Relaxed crystal structures

LuNb3O6 (P6322), relaxed in r2SCAN:
{"group": "P6_322", "cell": {"a": 5.05, "c": 11.297}, "sites": [["Lu", "2c", "1/3", "2/3", 0.25], ["Nb", "6g", 0.3311, 0, 0], ["O", "12i", 0.6584, -0.0072, 0.1158]]}

LuNb3O6 (Cm), relaxed in r2SCAN:
{"group": "Cm", "cell": {"a": 5.201, "b": 8.84, "c": 5.866, "beta": 107.59}, "sites": [["Lu", "2a", 0, 0, 0.5], ["Nb", "2a", 0.4661, 0, 0.0141], ["Nb", "4b", 0.0389, 0.1532, 0.0151], ["O", "2a", 0.274, 0, 0.2836], ["O", "4b", 0.2584, 0.3414, 0.2215], ["O", "2a", 0.7797, 0, 0.7939], ["O", "4b", 0.7602, 0.3369, 0.7754]]}

Yb2LuNbO6 (P21/c), relaxed in r2SCAN:
{"group": "P2_1/n", "cell": {"a": 5.515, "b": 5.792, "c": 7.969, "beta": 90.17}, "sites": [["Yb", "4e", 0.5202, 0.5631, 0.2515], ["Lu", "2c", 0, 0.5, 0], ["Nb", "2b", 0.5, 0, 0], ["O", "4e", 0.2039, 0.1875, -0.0596], ["O", "4e", 0.319, 0.709, -0.0671], ["O", "4e", 0.3792, -0.0471, 0.238]]}

Lu3Nb2WO12 (P-1), relaxed in r2SCAN:
{"group": "P-1", "cell": {"a": 5.037, "b": 5.599, "c": 15.638, "alpha": 90.46, "beta": 95.24, "gamma": 89.52}, "sites": [["Lu", "2i", 0.4864, 0.6512, 0.0931], ["Lu", "2i", 0.5011, 0.2594, 0.2529], ["Lu", "2i", 0.4914, 0.7156, 0.4142], ["W", "2i", 0, 0.1312, 0.0721], ["Nb", "2i", -0.0143, 0.8045, 0.2498], ["Nb", "2i", 0.0031, 0.1884, 0.4177], ["O", "2i", 0.2077, 0.8835, 0.1482], ["O", "2i", 0.7707, 0.8522, 0.0235], ["O", "2i", 0.7928, 0.0737, 0.1797], ["O", "2i", 0.2267, 0.0639, 0.3282], ["O", "2i", 0.2575, 0.3465, 0.132], ["O", "2i", 0.7487, 0.3503, 0.0348], ["O", "2i", 0.7412, 0.5767, 0.2059], ["O", "2i", 0.2575, 0.5931, 0.2958], ["O", "2i", 0.2237, 0.9152, 0.4932], ["O", "2i", 0.7669, 0.9149, 0.3401], ["O", "2i", 0.2579, 0.399, 0.4667], ["O", "2i", 0.7445, 0.3975, 0.3682]]}

LuSn2NbO6 (R3), relaxed in r2SCAN:
{"group": "R3", "cell": {"a": 5.406, "c": 21.257}, "sites": [["Sn", "3a", 0, 0, 0.107], ["Sn", "3a", 0, 0, 0.9007], ["Lu", "3a", 0, 0, 0.3366], ["Nb", "3a", 0, 0, 0.671], ["O", "9b", 0.3546, 0.027, 0.0557], ["O", "9b", 0.674, 0.029, 0.9524]]}

Ca3YbLu2Nb2O12 (P1), relaxed in r2SCAN:
{"group": "P1", "cell": {"a": 5.542, "b": 5.772, "c": 7.98, "alpha": 89.83, "beta": 90.08, "gamma": 89.97}, "sites": [["Yb", "1a", 0.5193, 0.5613, 0.2518], ["Ca", "1a", 0.9848, 0.0557, 0.2473], ["Ca", "1a", 0.4857, 0.4458, 0.7485], ["Ca", "1a", 0.0143, 0.945, 0.7522], ["Lu", "1a", 0.0004, 0.4992, -0.001], ["Lu", "1a", 0.5, 0.0022, 0.5009], ["Nb", "1a", 0.4981, -0.0004, 0.001], ["Nb", "1a", 0.0021, 0.5005, 0.4987], ["O", "1a", 0.2055, 0.1848, 0.9464], ["O", "1a", 0.2932, 0.6872, 0.5527], ["O", "1a", 0.7886, 0.8092, 0.0568], ["O", "1a", 0.7089, 0.3132, 0.4421], ["O", "1a", 0.3167, 0.7114, 0.9385], ["O", "1a", 0.1814, 0.2119, 0.5621], ["O", "1a", 0.68, 0.2894, 0.0644], ["O", "1a", 0.8147, 0.7864, 0.4351], ["O", "1a", 0.3886, 0.9557, 0.2384], ["O", "1a", 0.1169, 0.4562, 0.2618], ["O", "1a", 0.6097, 0.045, 0.764], ["O", "1a", 0.8908, 0.5442, 0.7356]]}

Lu8Nb8O31 (P1), relaxed in r2SCAN:
{"group": "P1", "cell": {"a": 7, "b": 10.811, "c": 7.497, "alpha": 90.02, "beta": 88.05, "gamma": 89.74}, "sites": [["Lu", "1a", 0.875, 0.1282, 0.125], ["Lu", "1a", 0.371, 0.6276, 0.1275], ["Lu", "1a", 0.3752, 0.1276, 0.6277], ["Lu", "1a", 0.8689, 0.6274, 0.628], ["Lu", "1a", 0.1192, 0.8704, 0.8819], ["Lu", "1a", 0.6224, 0.3687, 0.8743], ["Lu", "1a", 0.6103, 0.8677, 0.3782], ["Lu", "1a", 0.1218, 0.3693, 0.3775], ["Nb", "1a", 0.8708, 0.6064, 0.1265], ["Nb", "1a", 0.3745, 0.1086, 0.1296], ["Nb", "1a", 0.3685, 0.607, 0.6266], ["Nb", "1a", 0.8772, 0.1055, 0.6268], ["Nb", "1a", 0.1216, 0.3896, 0.8776], ["Nb", "1a", 0.6246, 0.8932, 0.8792], ["Nb", "1a", 0.6223, 0.3879, 0.3767], ["Nb", "1a", 0.1158, 0.8915, 0.3824], ["O", "1a", 0.8305, 0.2823, 0.3359], ["O", "1a", 0.3276, 0.787, 0.3322], ["O", "1a", 0.3304, 0.2869, 0.8316], ["O", "1a", 0.8274, 0.7854, 0.8358], ["O", "1a", 0.9141, 0.287, 0.9232], ["O", "1a", 0.4159, 0.7899, 0.9231], ["O", "1a", 0.4141, 0.2854, 0.418], ["O", "1a", 0.9038, 0.7945, 0.425], ["O", "1a", 0.1608, 0.7117, 0.67], ["O", "1a", 0.6639, 0.209, 0.6682], ["O", "1a", 0.6625, 0.709, 0.1734], ["O", "1a", 0.1654, 0.2119, 0.1677], ["O", "1a", 0.0781, 0.7104, 0.0848], ["O", "1a", 0.5811, 0.211, 0.0834], ["O", "1a", 0.5768, 0.7091, 0.5837], ["O", "1a", 0.0831, 0.2088, 0.5785], ["O", "1a", 0.3501, 0.5299, 0.3973], ["O", "1a", 0.3531, 0.031, 0.901], ["O", "1a", 0.8503, 0.5304, 0.8965], ["O", "1a", 0.888, 0.0286, 0.8612], ["O", "1a", 0.3914, 0.5313, 0.8562], ["O", "1a", 0.386, 0.03, 0.359], ["O", "1a", 0.8929, 0.531, 0.3569], ["O", "1a", 0.1338, 0.9674, 0.6131], ["O", "1a", 0.6418, 0.4655, 0.6051], ["O", "1a", 0.6446, 0.9678, 0.1143], ["O", "1a", 0.1415, 0.4668, 0.1063], ["O", "1a", 0.0884, 0.9678, 0.1531], ["O", "1a", 0.6031, 0.4651, 0.1479], ["O", "1a", 0.6084, 0.9663, 0.6438], ["O", "1a", 0.1008, 0.4664, 0.648]]}

Lu7InNb8O31 (P1), relaxed in r2SCAN:
{"group": "P1", "cell": {"a": 7.041, "b": 10.864, "c": 7.447, "alpha": 89.84, "beta": 87.8, "gamma": 90.43}, "sites": [["In", "1a", 0.8598, 0.1124, 0.2087], ["Lu", "1a", 0.3729, 0.6242, 0.1254], ["Lu", "1a", 0.3696, 0.1305, 0.6247], ["Lu", "1a", 0.8715, 0.6276, 0.63], ["Lu", "1a", 0.1221, 0.8703, 0.8832], ["Lu", "1a", 0.6208, 0.3669, 0.8814], ["Lu", "1a", 0.6196, 0.8668, 0.3785], ["Lu", "1a", 0.1229, 0.3695, 0.376], ["Nb", "1a", 0.8711, 0.6092, 0.1257], ["Nb", "1a", 0.3693, 0.099, 0.1274], ["Nb", "1a", 0.3706, 0.6132, 0.6277], ["Nb", "1a", 0.874, 0.1185, 0.681], ["Nb", "1a", 0.119, 0.3876, 0.8723], ["Nb", "1a", 0.6219, 0.8861, 0.8765], ["Nb", "1a", 0.6161, 0.3942, 0.3815], ["Nb", "1a", 0.1365, 0.8835, 0.3879], ["O", "1a", 0.8303, 0.302, 0.3357], ["O", "1a", 0.3378, 0.7762, 0.3488], ["O", "1a", 0.3289, 0.2892, 0.8303], ["O", "1a", 0.8322, 0.7844, 0.8443], ["O", "1a", 0.913, 0.278, 0.8831], ["O", "1a", 0.4121, 0.7821, 0.9078], ["O", "1a", 0.4115, 0.288, 0.4217], ["O", "1a", 0.9099, 0.7974, 0.417], ["O", "1a", 0.1598, 0.7155, 0.6644], ["O", "1a", 0.6553, 0.2118, 0.6713], ["O", "1a", 0.6614, 0.7085, 0.1714], ["O", "1a", 0.1629, 0.2019, 0.1718], ["O", "1a", 0.0854, 0.707, 0.0844], ["O", "1a", 0.5762, 0.2031, 0.0863], ["O", "1a", 0.5855, 0.7136, 0.5898], ["O", "1a", 0.0797, 0.2072, 0.5769], ["O", "1a", 0.3569, 0.5309, 0.4004], ["O", "1a", 0.3557, 0.0283, 0.8857], ["O", "1a", 0.8539, 0.5262, 0.899], ["O", "1a", 0.8952, 0.0326, 0.8983], ["O", "1a", 0.389, 0.5327, 0.8532], ["O", "1a", 0.393, 0.0252, 0.371], ["O", "1a", 0.8973, 0.5393, 0.3564], ["O", "1a", 0.1131, 0.9717, 0.6132], ["O", "1a", 0.6437, 0.4698, 0.6103], ["O", "1a", 0.6087, 0.9524, 0.1084], ["O", "1a", 0.1412, 0.4607, 0.1042], ["O", "1a", 0.137, 0.9523, 0.1561], ["O", "1a", 0.598, 0.4668, 0.1464], ["O", "1a", 0.6502, 0.9735, 0.6446], ["O", "1a", 0.1028, 0.4694, 0.6451]]}

Lu3SnNb3WO16 (P2), relaxed in r2SCAN:
{"group": "P2", "cell": {"a": 5.066, "b": 11.02, "c": 5.279, "beta": 93.92}, "sites": [["Lu", "1a", 0, 0, 0], ["Lu", "1b", 0, 0.7597, 0.5], ["Lu", "1c", 0.5, 0.2519, 0], ["Sn", "1d", 0.5, 0.4902, 0.5], ["Nb", "1b", 0, 0.2267, 0.5], ["Nb", "1c", 0.5, 0.7477, 0], ["Nb", "1d", 0.5, 0.0141, 0.5], ["W", "1a", 0, 0.5328, 0], ["O", "2e", 0.1883, 0.6005, 0.7481], ["O", "2e", 0.2114, 0.1582, 0.2417], ["O", "2e", 0.2364, 0.4244, 0.1357], ["O", "2e", 0.2492, 0.9155, 0.3282], ["O", "2e", 0.2502, 0.3262, 0.6639], ["O", "2e", 0.25, 0.8447, 0.8235], ["O", "2e", 0.2822, 0.668, 0.2259], ["O", "2e", 0.2878, 0.0903, 0.7415]]}

Lu3GeNb3WO16 (P1), relaxed in r2SCANh:
{"group": "P1", "cell": {"a": 5.001, "b": 10.893, "c": 5.282, "alpha": 90.56, "beta": 94.79, "gamma": 89.79}, "sites": [["Lu", "1a", 0, 0, 0], ["Lu", "1a", -0.0038, 0.7579, 0.4966], ["Lu", "1a", 0.4936, 0.2568, 0.004], ["Ge", "1a", 0.4671, 0.4793, 0.5522], ["Nb", "1a", -0.0082, 0.23, 0.4969], ["Nb", "1a", 0.4987, 0.7414, 0.0022], ["Nb", "1a", 0.4969, 0.0185, 0.4993], ["W", "1a", -0.0134, 0.5367, 0.0015], ["O", "1a", 0.206, 0.5914, 0.7492], ["O", "1a", 0.7865, 0.6037, 0.242], ["O", "1a", 0.2158, 0.1588, 0.2502], ["O", "1a", 0.7905, 0.1647, 0.7599], ["O", "1a", 0.2012, 0.4195, 0.1318], ["O", "1a", 0.727, 0.4306, 0.8527], ["O", "1a", 0.246, 0.9161, 0.3318], ["O", "1a", 0.7518, 0.9192, 0.6675], ["O", "1a", 0.2568, 0.3357, 0.6554], ["O", "1a", 0.7436, 0.3297, 0.3383], ["O", "1a", 0.2518, 0.842, 0.8241], ["O", "1a", 0.7412, 0.8464, 0.1742], ["O", "1a", 0.2538, 0.6668, 0.2107], ["O", "1a", 0.7334, 0.6694, 0.7756], ["O", "1a", 0.2887, 0.0941, 0.7463], ["O", "1a", 0.7188, 0.0939, 0.2633]]}

Lu7GeNb7WO32 (P1), relaxed in r2SCANh:
{"group": "P1", "cell": {"a": 6.982, "b": 10.852, "c": 7.537, "alpha": 89.81, "beta": 87.42, "gamma": 89.88}, "sites": [["Ge", "1a", 0.8915, 0.1425, 0.1713], ["Lu", "1a", 0.3767, 0.6296, 0.1238], ["Lu", "1a", 0.373, 0.1328, 0.6264], ["Lu", "1a", 0.875, 0.6283, 0.6252], ["Lu", "1a", 0.1211, 0.8708, 0.8777], ["Lu", "1a", 0.6237, 0.371, 0.874], ["Lu", "1a", 0.626, 0.8717, 0.3734], ["Lu", "1a", 0.1275, 0.374, 0.3791], ["Nb", "1a", 0.8749, 0.6083, 0.1243], ["W", "1a", 0.3732, 0.096, 0.1259], ["Nb", "1a", 0.3743, 0.612, 0.6253], ["Nb", "1a", 0.8743, 0.1068, 0.6334], ["Nb", "1a", 0.1215, 0.3953, 0.8731], ["Nb", "1a", 0.6259, 0.8894, 0.8688], ["Nb", "1a", 0.6235, 0.396, 0.3768], ["Nb", "1a", 0.1285, 0.888, 0.3838], ["O", "1a", 0.8338, 0.2887, 0.3291], ["O", "1a", 0.337, 0.7854, 0.3391], ["O", "1a", 0.3305, 0.2949, 0.8238], ["O", "1a", 0.83, 0.782, 0.8369], ["O", "1a", 0.9171, 0.2936, 0.9097], ["O", "1a", 0.4143, 0.7884, 0.912], ["O", "1a", 0.4191, 0.2936, 0.425], ["O", "1a", 0.9161, 0.7883, 0.4196], ["O", "1a", 0.1648, 0.7141, 0.667], ["O", "1a", 0.6654, 0.2097, 0.6737], ["O", "1a", 0.668, 0.712, 0.1692], ["O", "1a", 0.1678, 0.1994, 0.1853], ["O", "1a", 0.0842, 0.7099, 0.0835], ["O", "1a", 0.5439, 0.2126, 0.0842], ["O", "1a", 0.5851, 0.7121, 0.5814], ["O", "1a", 0.0808, 0.2107, 0.5813], ["O", "1a", 0.865, 0.0316, 0.3999], ["O", "1a", 0.3648, 0.5333, 0.3961], ["O", "1a", 0.3398, 0.0409, 0.8961], ["O", "1a", 0.8596, 0.5332, 0.8962], ["O", "1a", 0.8853, 0.0172, 0.8442], ["O", "1a", 0.3967, 0.5368, 0.8523], ["O", "1a", 0.4035, 0.0379, 0.3572], ["O", "1a", 0.893, 0.5322, 0.353], ["O", "1a", 0.1558, 0.9669, 0.6058], ["O", "1a", 0.6494, 0.4674, 0.6057], ["O", "1a", 0.5994, 0.9635, 0.1004], ["O", "1a", 0.1482, 0.4647, 0.1061], ["O", "1a", 0.1366, 0.9598, 0.1523], ["O", "1a", 0.6079, 0.4674, 0.1443], ["O", "1a", 0.596, 0.9665, 0.6444], ["O", "1a", 0.1076, 0.4723, 0.6413]]}

Lu7GeNb7WO32 (P2), relaxed in r2SCAN:
{"group": "P2", "cell": {"a": 7.009, "b": 10.871, "c": 7.521, "beta": 87.62}, "sites": [["Ge", "1a", 0, 0.162, 0], ["Lu", "1c", 0.5, 0.6311, 0], ["Lu", "1d", 0.5, 0.1322, 0.5], ["Lu", "1b", 0, 0.6281, 0.5], ["Lu", "2e", 0.2469, 0.8726, 0.7525], ["Lu", "2e", 0.7475, 0.3724, 0.7464], ["Nb", "1a", 0, 0.6105, 0], ["W", "1c", 0.5, 0.0983, 0], ["Nb", "1d", 0.5, 0.6148, 0.5], ["Nb", "1b", 0, 0.1042, 0.5], ["Nb", "2e", 0.2507, 0.3956, 0.75], ["Nb", "2e", 0.7503, 0.8876, 0.7432], ["O", "2e", 0.96, 0.2909, 0.1936], ["O", "2e", 0.4621, 0.786, 0.2152], ["O", "2e", 0.4562, 0.2942, 0.7005], ["O", "2e", 0.9574, 0.7818, 0.7113], ["O", "2e", 0.2876, 0.7132, 0.5426], ["O", "2e", 0.7935, 0.2112, 0.545], ["O", "2e", 0.7904, 0.7115, 0.0428], ["O", "2e", 0.3092, 0.2081, 0.0467], ["O", "2e", 0.9879, 0.0189, 0.2826], ["O", "2e", 0.4837, 0.5342, 0.2736], ["O", "2e", 0.465, 0.0417, 0.7697], ["O", "2e", 0.9821, 0.5312, 0.7732], ["O", "2e", 0.2851, 0.9662, 0.4791], ["O", "2e", 0.7744, 0.4686, 0.4804], ["O", "2e", 0.7292, 0.9615, 0.9733], ["O", "2e", 0.275, 0.467, 0.9809]]}

Lu7GeNb7WO32 (P2), relaxed in r2SCAN:
{"group": "P2", "cell": {"a": 6.907, "b": 10.793, "c": 7.664, "beta": 87.68}, "sites": [["Ge", "1a", 0, 0.3336, 0], ["Lu", "1a", 0, 0.87, 0], ["Lu", "1d", 0.5, 0.3674, 0.5], ["Lu", "1d", 0.5, 0.8654, 0.5], ["Lu", "2e", 0.2517, 0.1297, 0.2549], ["Lu", "2e", 0.2467, 0.6305, 0.2532], ["W", "1c", 0.5, 0.4053, 0], ["Nb", "1c", 0.5, 0.898, 0], ["Nb", "1b", 0, 0.4025, 0.5], ["Nb", "1b", 0, 0.897, 0.5], ["Nb", "2e", 0.7481, 0.0992, 0.2505], ["Nb", "2e", 0.7514, 0.6007, 0.248], ["O", "2e", 1.005, 0.483, 0.2767], ["O", "2e", 1.0023, 0.9701, 0.2646], ["O", "2e", 0.4991, 0.4594, 0.7643], ["O", "2e", 0.4961, 0.968, 0.7616], ["O", "2e", 0.2515, 0.0338, 0.9882], ["O", "2e", 0.2834, 0.5415, 0.9894], ["O", "2e", 0.7472, 0.0284, 0.4871], ["O", "2e", 0.7323, 0.5272, 0.4856], ["O", "2e", 0.9584, 0.208, 0.1906], ["O", "2e", 0.9509, 0.7138, 0.1994], ["O", "2e", 0.453, 0.2076, 0.7011], ["O", "2e", 0.4539, 0.7087, 0.702], ["O", "2e", 0.3082, 0.2929, 0.0444], ["O", "2e", 0.2947, 0.7932, 0.0522], ["O", "2e", 0.7992, 0.2868, 0.5468], ["O", "2e", 0.7971, 0.7873, 0.5459]]}

Lu7GeNb7WO32 (P1), relaxed in r2SCAN:
{"group": "P1", "cell": {"a": 7.011, "b": 10.886, "c": 7.525, "alpha": 89.98, "beta": 87.61, "gamma": 90.04}, "sites": [["Ge", "1a", 0.8548, 0.164, 0.121], ["Lu", "1a", 0.375, 0.6293, 0.129], ["Lu", "1a", 0.3747, 0.1308, 0.6254], ["Lu", "1a", 0.8749, 0.6268, 0.6226], ["Lu", "1a", 0.1238, 0.8792, 0.8798], ["Lu", "1a", 0.6226, 0.3726, 0.8737], ["Lu", "1a", 0.6276, 0.8698, 0.3734], ["Lu", "1a", 0.1273, 0.372, 0.3762], ["Nb", "1a", 0.8778, 0.6108, 0.1255], ["Nb", "1a", 0.3695, 0.107, 0.1294], ["Nb", "1a", 0.3718, 0.6131, 0.6258], ["Nb", "1a", 0.8781, 0.1073, 0.6224], ["Nb", "1a", 0.1271, 0.3953, 0.8766], ["W", "1a", 0.6248, 0.8928, 0.8719], ["Nb", "1a", 0.6237, 0.395, 0.3757], ["Nb", "1a", 0.1267, 0.8904, 0.3801], ["O", "1a", 0.834, 0.2916, 0.3245], ["O", "1a", 0.3351, 0.7855, 0.3384], ["O", "1a", 0.3328, 0.2937, 0.8278], ["O", "1a", 0.819, 0.7863, 0.8381], ["O", "1a", 0.9146, 0.2932, 0.9241], ["O", "1a", 0.4243, 0.79, 0.9116], ["O", "1a", 0.4195, 0.2929, 0.4252], ["O", "1a", 0.9203, 0.7835, 0.417], ["O", "1a", 0.1632, 0.7146, 0.6754], ["O", "1a", 0.6675, 0.2088, 0.6691], ["O", "1a", 0.6663, 0.7098, 0.1723], ["O", "1a", 0.1843, 0.2218, 0.171], ["O", "1a", 0.0846, 0.7145, 0.0771], ["O", "1a", 0.5845, 0.2117, 0.0766], ["O", "1a", 0.5854, 0.7102, 0.5797], ["O", "1a", 0.0848, 0.2129, 0.5806], ["O", "1a", 0.8551, 0.0194, 0.412], ["O", "1a", 0.3546, 0.5338, 0.3982], ["O", "1a", 0.3519, 0.0356, 0.8936], ["O", "1a", 0.8541, 0.5353, 0.8979], ["O", "1a", 0.8788, 0.0173, 0.8398], ["O", "1a", 0.3937, 0.5362, 0.8536], ["O", "1a", 0.4119, 0.0365, 0.358], ["O", "1a", 0.8954, 0.5323, 0.3536], ["O", "1a", 0.1555, 0.9689, 0.6056], ["O", "1a", 0.6484, 0.4681, 0.6054], ["O", "1a", 0.6277, 0.9571, 0.0943], ["O", "1a", 0.1454, 0.4719, 0.105], ["O", "1a", 0.136, 0.9639, 0.1528], ["O", "1a", 0.6003, 0.4683, 0.1457], ["O", "1a", 0.5858, 0.9599, 0.6517], ["O", "1a", 0.1037, 0.4699, 0.6473]]}
